Relaxed point defects in Sc4ZrN5 (Immm)

Each is one defect in a periodic cell, named by the atoms that it adds and removes. Nearby atoms may have rearranged, and its site needn't be the most stable one. Unless it was free, the lattice is the bulk crystal's, which may come from another functional.

One interstitial H atom (HN35Sc28Zr7), relaxed in LDA with the lattice free:
71
Lattice="-3.1512 -8.8888 0.0132 -4.7284 2.2111 7.8621 -4.7281 2.2343 -7.8685" pbc="T T T"
Sc -6.294 -4.414 -6.262
N -6.309 -2.201 -6.282
Sc -6.308 0.027 -6.239
Sc -7.778 -6.613 -4.748
N -7.877 -4.429 -4.717
Sc -7.888 -2.213 -4.708
Sc -4.727 -2.215 -4.703
N -4.738 0.027 -4.708
H -6.308 1.643 -3.989
Sc -9.462 -4.4 -3.167
Sc -6.3 -4.43 -3.153
Sc -3.158 0.013 -3.163
N -6.301 -6.655 -3.139
N -9.462 -2.216 -3.145
N -6.308 -2.222 -3.134
N -3.158 -2.211 -3.138
Sc -6.31 -0.106 -3.113
N -6.309 2.248 -3.129
Sc -7.853 -6.661 -1.581
Sc -4.726 -6.654 -1.6
N -11.035 -4.443 -1.579
N -7.886 -4.448 -1.581
N -4.729 -4.438 -1.567
Sc -7.894 -2.227 -1.59
Sc -4.722 -2.229 -1.592
N -7.887 0.004 -1.576
N -4.735 0.001 -1.573
N -1.581 0.008 -1.574
Sc -7.918 2.223 -1.594
Zr -3.158 -8.877 0.007
N -6.309 -6.665 0.004
N -3.153 -6.661 0.008
Zr -9.461 -4.438 -0.004
Zr -6.308 -4.436 0.008
Zr -3.154 -4.438 0.009
N -9.461 -2.216 -0.001
N -6.309 -2.218 0.007
N -3.156 -2.213 0.008
Zr -9.463 0.005 0.002
Zr -6.312 -0.001 0.004
Zr -3.153 0.005 -0.004
N -9.461 2.232 -0.005
N -6.313 2.225 -0.018
Sc -4.734 -6.661 1.613
Sc -7.898 -6.648 1.61
N -11.023 -4.436 1.576
N -7.883 -4.441 1.577
N -4.729 -4.438 1.585
Sc -7.883 -2.22 1.612
Sc -4.739 -2.226 1.61
N -7.892 0.009 1.577
N -4.746 0.012 1.573
N -1.58 0.01 1.589
Sc -7.883 2.225 1.604
N -6.316 -6.665 3.148
N -9.456 -2.216 3.146
N -6.31 -2.219 3.147
Sc -3.264 0.037 3.109
N -6.314 2.227 3.136
Sc -9.442 -4.437 3.166
Sc -6.309 -4.438 3.165
N -3.152 -2.204 3.163
Sc -6.33 0.003 3.163
Sc -7.893 -6.66 4.713
N -7.882 -4.443 4.727
Sc -7.882 -2.223 4.706
Sc -4.734 -2.226 4.705
N -4.742 0.005 4.718
Sc -6.311 -4.445 6.261
N -6.309 -2.223 6.295
Sc -6.314 -0.005 6.258
